Relaxed structures from a DFT study of NH3 adsorbed on Ru(0001) precovered with 1.3 (EtCp) per nm²

They can include metastable forms and reference structures, such as a clean host or a free molecule. Learned potentials proposed many of the starting structures, and made any amorphous part.

A slab (C14H21NRu100), relaxed in rev-vdW-DF2 with the first 50 atoms held:
136
Lattice="13.5531 0 0 -6.7765 11.7373 0 0 0 25" pbc="T T F"
Ru 0 1.565 6
Ru 2.711 1.565 6
Ru 5.421 1.565 6
Ru 8.132 1.565 6
Ru 10.842 1.565 6
Ru -1.355 3.912 6
Ru 1.355 3.912 6
Ru 4.066 3.912 6
Ru 6.777 3.912 6
Ru 9.487 3.912 6
Ru -2.711 6.26 6
Ru 0 6.26 6
Ru 2.711 6.26 6
Ru 5.421 6.26 6
Ru 8.132 6.26 6
Ru -4.066 8.607 6
Ru -1.355 8.607 6
Ru 1.355 8.607 6
Ru 4.066 8.607 6
Ru 6.776 8.607 6
Ru -5.421 10.955 6
Ru -2.711 10.955 6
Ru 0 10.955 6
Ru 2.711 10.955 6
Ru 5.421 10.955 6
Ru 1.355 0.782 8.138
Ru 4.066 0.782 8.138
Ru 6.777 0.782 8.138
Ru 9.487 0.782 8.138
Ru 12.198 0.782 8.138
Ru 0 3.13 8.138
Ru 2.711 3.13 8.138
Ru 5.421 3.13 8.138
Ru 8.132 3.13 8.138
Ru 10.843 3.13 8.138
Ru -1.355 5.477 8.138
Ru 1.355 5.477 8.138
Ru 4.066 5.477 8.138
Ru 6.777 5.477 8.138
Ru 9.487 5.477 8.138
Ru -2.711 7.825 8.138
Ru 0 7.825 8.138
Ru 2.711 7.825 8.138
Ru 5.421 7.825 8.138
Ru 8.132 7.825 8.138
Ru -4.066 10.172 8.138
Ru -1.355 10.172 8.138
Ru 1.355 10.172 8.138
Ru 4.066 10.172 8.138
Ru 6.777 10.172 8.138
Ru -0.007 1.565 10.273
Ru 2.708 1.565 10.288
Ru 5.423 1.562 10.263
Ru 8.135 1.566 10.259
Ru 10.841 1.564 10.28
Ru -1.359 3.913 10.269
Ru 1.349 3.925 10.285
Ru 4.064 3.916 10.268
Ru 6.77 3.913 10.272
Ru 9.488 3.912 10.281
Ru -2.718 6.256 10.272
Ru -0.003 6.25 10.277
Ru 2.71 6.256 10.257
Ru 5.428 6.268 10.26
Ru 8.131 6.258 10.278
Ru -4.07 8.611 10.277
Ru -1.361 8.608 10.289
Ru 1.353 8.603 10.271
Ru 4.072 8.603 10.268
Ru 6.773 8.605 10.282
Ru -5.423 10.951 10.276
Ru -2.715 10.956 10.271
Ru 0.001 10.96 10.256
Ru 2.708 10.955 10.272
Ru 5.42 10.955 10.28
Ru 9.492 0.748 12.323
Ru 1.317 0.794 12.335
Ru 12.207 0.756 12.336
Ru 0.01 3.113 12.325
Ru 2.685 3.105 12.316
Ru 5.432 3.148 12.322
Ru 8.113 3.145 12.324
Ru -1.378 5.474 12.326
Ru 6.8 5.465 12.329
Ru 9.465 5.498 12.333
Ru -2.731 7.789 12.33
Ru -0.044 7.806 12.329
Ru 2.704 7.846 12.339
Ru 5.469 7.835 12.343
Ru 8.13 7.814 12.345
Ru -4.099 10.16 12.33
Ru 1.381 10.193 12.326
Ru 4.067 10.197 12.332
Ru 6.766 10.17 12.342
Ru 4.037 0.789 12.433
Ru 6.791 0.793 12.378
Ru 10.842 3.123 12.399
Ru 1.361 5.465 12.433
Ru 4.075 5.459 12.388
Ru -1.37 10.15 12.399
C 3.919 6.725 14.429
C -0.552 10.846 14.428
C 6.361 0.584 14.493
C 4.963 1.087 14.496
C 3.547 5.332 14.513
C 2.708 7.542 14.47
H -0.28 7.785 14.463
C -1.944 10.47 14.498
C -2.734 11.719 14.52
N 10.84 3.062 14.602
C 2.07 5.282 14.592
C 1.572 6.623 14.602
H 7.798 3.095 14.712
H 4.898 7.109 14.735
H -0.941 5.351 14.778
H 0.254 10.205 14.8
H 4.708 2.07 14.899
H 10.195 2.338 14.933
H 11.783 2.834 14.935
H 3.042 0.036 14.952
H 10.552 3.967 14.986
H 1.538 4.434 15.025
H 4.18 4.58 14.987
H 2.702 8.517 14.968
H -2.302 9.546 14.955
C 0.267 7.103 15.18
H 8.348 0.676 15.283
C 7.357 1.107 15.52
C -0.697 6.018 15.631
C 7.459 2.62 15.657
H 6.491 3.082 15.903
H -1.639 6.455 15.994
H 0.507 7.775 16.026
H -0.258 5.402 16.431
H 7.067 0.687 16.506
H 8.168 2.899 16.452

A slab (C14H21NRu100), relaxed in rev-vdW-DF2 with the first 50 atoms held:
136
Lattice="13.5531 0 0 -6.7765 11.7373 0 0 0 25" pbc="T T F"
Ru 0 1.565 6
Ru 2.711 1.565 6
Ru 5.421 1.565 6
Ru 8.132 1.565 6
Ru 10.842 1.565 6
Ru -1.355 3.912 6
Ru 1.355 3.912 6
Ru 4.066 3.912 6
Ru 6.777 3.912 6
Ru 9.487 3.912 6
Ru -2.711 6.26 6
Ru 0 6.26 6
Ru 2.711 6.26 6
Ru 5.421 6.26 6
Ru 8.132 6.26 6
Ru -4.066 8.607 6
Ru -1.355 8.607 6
Ru 1.355 8.607 6
Ru 4.066 8.607 6
Ru 6.776 8.607 6
Ru -5.421 10.955 6
Ru -2.711 10.955 6
Ru 0 10.955 6
Ru 2.711 10.955 6
Ru 5.421 10.955 6
Ru 1.355 0.782 8.138
Ru 4.066 0.782 8.138
Ru 6.777 0.782 8.138
Ru 9.487 0.782 8.138
Ru 12.198 0.782 8.138
Ru 0 3.13 8.138
Ru 2.711 3.13 8.138
Ru 5.421 3.13 8.138
Ru 8.132 3.13 8.138
Ru 10.843 3.13 8.138
Ru -1.355 5.477 8.138
Ru 1.355 5.477 8.138
Ru 4.066 5.477 8.138
Ru 6.777 5.477 8.138
Ru 9.487 5.477 8.138
Ru -2.711 7.825 8.138
Ru 0 7.825 8.138
Ru 2.711 7.825 8.138
Ru 5.421 7.825 8.138
Ru 8.132 7.825 8.138
Ru -4.066 10.172 8.138
Ru -1.355 10.172 8.138
Ru 1.355 10.172 8.138
Ru 4.066 10.172 8.138
Ru 6.777 10.172 8.138
Ru 8.127 6.258 10.236
Ru 0.001 1.569 10.28
Ru 2.71 1.57 10.275
Ru 5.421 1.567 10.274
Ru 8.131 1.566 10.283
Ru 10.848 1.568 10.271
Ru -1.356 3.916 10.275
Ru 1.36 3.916 10.28
Ru 4.063 3.91 10.276
Ru 6.776 3.911 10.276
Ru 9.491 3.912 10.27
Ru -2.711 6.254 10.263
Ru 0.002 6.26 10.27
Ru 2.709 6.269 10.274
Ru 5.417 6.262 10.275
Ru -4.059 8.607 10.271
Ru -1.357 8.607 10.286
Ru 1.359 8.601 10.272
Ru 4.056 8.608 10.261
Ru 6.782 8.614 10.268
Ru -5.415 10.959 10.28
Ru -2.709 10.954 10.277
Ru -0.005 10.959 10.277
Ru 2.713 10.955 10.269
Ru 5.428 10.962 10.271
Ru 1.331 0.786 12.334
Ru 6.8 0.787 12.334
Ru 9.479 0.804 12.329
Ru 12.214 0.818 12.339
Ru 0.006 3.134 12.342
Ru 8.126 3.1 12.332
Ru 10.855 3.098 12.332
Ru 2.693 3.155 12.335
Ru 5.447 3.153 12.331
Ru 4.066 5.431 12.328
Ru 6.755 5.441 12.331
Ru -1.316 5.467 12.328
Ru 1.348 5.461 12.339
Ru 0.011 7.825 12.332
Ru 5.414 7.813 12.343
Ru -4.083 10.188 12.325
Ru -1.327 10.172 12.326
Ru 1.311 10.196 12.326
Ru 4.051 10.198 12.35
Ru 6.815 10.215 12.336
Ru 4.069 0.786 12.392
Ru 9.494 5.452 12.372
Ru -2.684 7.822 12.434
Ru 8.154 7.829 12.355
Ru 2.714 7.824 12.46
C 8.489 6.351 14.411
C 5.209 9.237 14.384
C 9.795 5.709 14.494
C -2.774 6.817 14.506
C 5.025 7.799 14.467
C 8.629 7.801 14.466
C -3.472 8.073 14.524
C 3.916 9.892 14.478
N 4.082 0.856 14.594
C 3.568 7.57 14.583
C 2.898 8.834 14.626
H 7.578 5.826 14.727
H 0.333 7.549 14.651
H 6.143 9.748 14.655
H 1.084 9.977 14.836
H 4.149 1.831 14.906
H -1.771 6.682 14.915
H 4.888 0.336 14.957
H 3.216 0.449 14.961
H 10.943 3.958 14.996
H 3.157 6.65 15.002
H 5.741 7.144 14.966
H 7.912 8.423 15.007
H -3.061 8.984 14.962
H 3.796 10.863 14.966
H 9.194 3.75 15.124
C 10.013 4.462 15.324
C 1.621 9.156 15.362
C 0.666 8.002 15.611
H 1.137 7.193 16.191
H -0.229 8.343 16.152
H 1.924 9.595 16.335
C 10.091 4.769 16.827
H -2.623 5.445 17.052
H 9.166 5.251 17.179
H 10.237 3.845 17.405

A slab (C14H21NRu100), relaxed in rev-vdW-DF2 with the first 50 atoms held:
136
Lattice="13.5531 0 0 -6.7765 11.7373 0 0 0 25" pbc="T T F"
Ru 0 1.565 6
Ru 2.711 1.565 6
Ru 5.421 1.565 6
Ru 8.132 1.565 6
Ru 10.842 1.565 6
Ru -1.355 3.912 6
Ru 1.355 3.912 6
Ru 4.066 3.912 6
Ru 6.777 3.912 6
Ru 9.487 3.912 6
Ru -2.711 6.26 6
Ru 0 6.26 6
Ru 2.711 6.26 6
Ru 5.421 6.26 6
Ru 8.132 6.26 6
Ru -4.066 8.607 6
Ru -1.355 8.607 6
Ru 1.355 8.607 6
Ru 4.066 8.607 6
Ru 6.776 8.607 6
Ru -5.421 10.955 6
Ru -2.711 10.955 6
Ru 0 10.955 6
Ru 2.711 10.955 6
Ru 5.421 10.955 6
Ru 1.355 0.782 8.138
Ru 4.066 0.782 8.138
Ru 6.777 0.782 8.138
Ru 9.487 0.782 8.138
Ru 12.198 0.782 8.138
Ru 0 3.13 8.138
Ru 2.711 3.13 8.138
Ru 5.421 3.13 8.138
Ru 8.132 3.13 8.138
Ru 10.843 3.13 8.138
Ru -1.355 5.477 8.138
Ru 1.355 5.477 8.138
Ru 4.066 5.477 8.138
Ru 6.777 5.477 8.138
Ru 9.487 5.477 8.138
Ru -2.711 7.825 8.138
Ru 0 7.825 8.138
Ru 2.711 7.825 8.138
Ru 5.421 7.825 8.138
Ru 8.132 7.825 8.138
Ru -4.066 10.172 8.138
Ru -1.355 10.172 8.138
Ru 1.355 10.172 8.138
Ru 4.066 10.172 8.138
Ru 6.777 10.172 8.138
Ru -0.002 1.565 10.273
Ru 2.709 1.566 10.283
Ru 5.423 1.569 10.25
Ru 8.132 1.563 10.269
Ru 10.844 1.568 10.284
Ru -1.357 3.911 10.273
Ru 1.351 3.918 10.268
Ru 4.063 3.913 10.276
Ru 6.773 3.912 10.284
Ru 9.491 3.918 10.278
Ru -2.715 6.261 10.276
Ru 0.002 6.256 10.278
Ru 2.71 6.259 10.265
Ru 5.424 6.265 10.271
Ru 8.134 6.263 10.27
Ru -4.07 8.6 10.276
Ru -1.358 8.602 10.274
Ru 1.351 8.602 10.28
Ru 4.063 8.609 10.264
Ru 6.777 8.603 10.261
Ru -5.424 10.951 10.272
Ru -2.708 10.957 10.286
Ru 0.004 10.955 10.256
Ru 2.705 10.955 10.286
Ru 5.412 10.957 10.262
Ru 1.332 0.812 12.322
Ru 9.515 0.782 12.334
Ru 12.19 0.813 12.337
Ru 0.012 3.101 12.329
Ru 8.151 3.14 12.338
Ru 10.834 3.107 12.328
Ru 2.683 3.155 12.336
Ru 5.403 3.165 12.332
Ru 6.787 5.435 12.325
Ru 1.392 5.484 12.332
Ru 4.051 5.455 12.332
Ru 9.482 5.469 12.333
Ru -2.709 7.809 12.318
Ru 0.017 7.811 12.325
Ru 2.683 7.815 12.334
Ru 5.412 7.804 12.35
Ru 1.381 10.145 12.334
Ru -4.053 10.164 12.314
Ru 4.025 10.205 12.34
Ru 4.048 0.789 12.408
Ru 6.789 0.785 12.364
Ru -1.349 5.467 12.397
Ru -1.358 10.138 12.424
Ru 6.78 10.191 12.365
Ru 8.128 7.822 12.474
C 5.737 9.381 14.409
C 4.09 0.108 14.504
C 6.453 0.517 14.488
C 5.109 1.131 14.461
C 5.772 7.924 14.466
C 7.086 9.896 14.492
C -1.993 10.536 14.508
C -0.576 10.793 14.455
N -1.238 5.387 14.598
C 7.192 7.527 14.606
C 7.984 8.724 14.578
H 8.11 2.924 14.657
H 9.522 5.837 14.677
H 4.854 9.963 14.699
H 4.932 2.148 14.822
H 0.169 10.095 14.848
H -0.294 5.096 14.873
H 7.055 5.392 14.869
H 3.119 0.263 14.977
H -1.913 4.711 14.969
H -1.429 6.311 14.999
H 4.987 7.363 14.982
H -4.575 8.792 15.022
H -2.418 9.649 14.981
H -6.229 10.852 14.962
H 8.469 0.505 15.218
C 7.513 6.268 15.377
C 7.509 0.988 15.477
C 7.712 2.489 15.601
C 8.984 5.993 15.637
H 6.781 3.024 15.843
H 9.113 5.088 16.248
H 9.474 6.835 16.154
H 6.982 6.349 16.347
H 8.451 2.714 16.386
H 7.224 0.592 16.474

A slab (C14H21NRu100), relaxed in rev-vdW-DF2 with the first 50 atoms held:
136
Lattice="13.5531 0 0 -6.7765 11.7373 0 0 0 25" pbc="T T F"
Ru 0 1.565 6
Ru 2.711 1.565 6
Ru 5.421 1.565 6
Ru 8.132 1.565 6
Ru 10.842 1.565 6
Ru -1.355 3.912 6
Ru 1.355 3.912 6
Ru 4.066 3.912 6
Ru 6.777 3.912 6
Ru 9.487 3.912 6
Ru -2.711 6.26 6
Ru 0 6.26 6
Ru 2.711 6.26 6
Ru 5.421 6.26 6
Ru 8.132 6.26 6
Ru -4.066 8.607 6
Ru -1.355 8.607 6
Ru 1.355 8.607 6
Ru 4.066 8.607 6
Ru 6.776 8.607 6
Ru -5.421 10.955 6
Ru -2.711 10.955 6
Ru 0 10.955 6
Ru 2.711 10.955 6
Ru 5.421 10.955 6
Ru 1.355 0.782 8.138
Ru 4.066 0.782 8.138
Ru 6.777 0.782 8.138
Ru 9.487 0.782 8.138
Ru 12.198 0.782 8.138
Ru 0 3.13 8.138
Ru 2.711 3.13 8.138
Ru 5.421 3.13 8.138
Ru 8.132 3.13 8.138
Ru 10.843 3.13 8.138
Ru -1.355 5.477 8.138
Ru 1.355 5.477 8.138
Ru 4.066 5.477 8.138
Ru 6.777 5.477 8.138
Ru 9.487 5.477 8.138
Ru -2.711 7.825 8.138
Ru 0 7.825 8.138
Ru 2.711 7.825 8.138
Ru 5.421 7.825 8.138
Ru 8.132 7.825 8.138
Ru -4.066 10.172 8.138
Ru -1.355 10.172 8.138
Ru 1.355 10.172 8.138
Ru 4.066 10.172 8.138
Ru 6.777 10.172 8.138
Ru -0.004 1.567 10.278
Ru 2.722 1.564 10.277
Ru 5.418 1.571 10.272
Ru 8.138 1.57 10.279
Ru 10.841 1.563 10.268
Ru -1.355 3.915 10.275
Ru 1.356 3.912 10.286
Ru 4.067 3.91 10.281
Ru 6.776 3.911 10.283
Ru 9.487 3.913 10.277
Ru -2.709 6.253 10.276
Ru -0.002 6.258 10.271
Ru 2.715 6.258 10.27
Ru 5.42 6.255 10.261
Ru 8.128 6.261 10.271
Ru -4.067 8.599 10.268
Ru -1.359 8.605 10.276
Ru 1.358 8.609 10.264
Ru 4.07 8.61 10.254
Ru 6.772 8.601 10.266
Ru -5.417 10.953 10.28
Ru -2.714 10.959 10.265
Ru -0.005 10.958 10.288
Ru 2.708 10.961 10.267
Ru 5.414 10.953 10.28
Ru 1.31 0.81 12.326
Ru 6.825 0.816 12.343
Ru 9.486 0.785 12.328
Ru 12.21 0.775 12.328
Ru 0.028 3.129 12.333
Ru 8.118 3.14 12.329
Ru 2.698 3.151 12.339
Ru 5.426 3.164 12.341
Ru 4.077 5.429 12.341
Ru -1.335 5.503 12.332
Ru 1.337 5.454 12.333
Ru 6.805 5.465 12.333
Ru 9.465 5.503 12.333
Ru -2.721 7.768 12.34
Ru -0.008 7.798 12.325
Ru 2.686 7.813 12.345
Ru 8.125 7.796 12.329
Ru -1.338 10.168 12.346
Ru 1.357 10.204 12.325
Ru 6.79 10.194 12.317
Ru 4.058 0.786 12.43
Ru 10.847 3.132 12.391
Ru 5.438 7.827 12.394
Ru -4.082 10.173 12.386
Ru 4.07 10.18 12.422
C 4.193 7.339 14.435
C -2.917 9.696 14.44
H 6.863 1.045 14.546
C 2.866 7.965 14.471
C 5.222 8.348 14.517
C 3.123 9.416 14.476
C 4.541 9.662 14.538
C -1.61 10.35 14.476
C -3.948 10.7 14.514
C 4.919 0.057 14.605
C 3.506 0.275 14.586
N 10.869 3.176 14.591
H -3.062 8.653 14.741
H 5.081 2.897 14.768
H 4.347 6.3 14.754
H 2.376 10.132 14.834
H 11.741 2.761 14.936
H 10.803 4.144 14.921
H 3.025 1.159 15.006
H 10.072 2.642 14.952
H 1.646 6.296 15.047
H 0.786 7.833 15.001
H 6.183 8.175 15.005
H -0.762 9.886 14.987
H -4.924 10.525 14.97
H 4.979 10.543 15.008
C 5.965 0.951 15.217
C 1.748 7.369 15.297
C 5.506 2.34 15.628
H 6.347 2.933 16.015
H 6.37 0.414 16.098
H 4.725 2.291 16.403
C 1.971 7.539 16.806
H 2.906 7.051 17.122
H 2.039 8.603 17.08
H 1.144 7.092 17.377
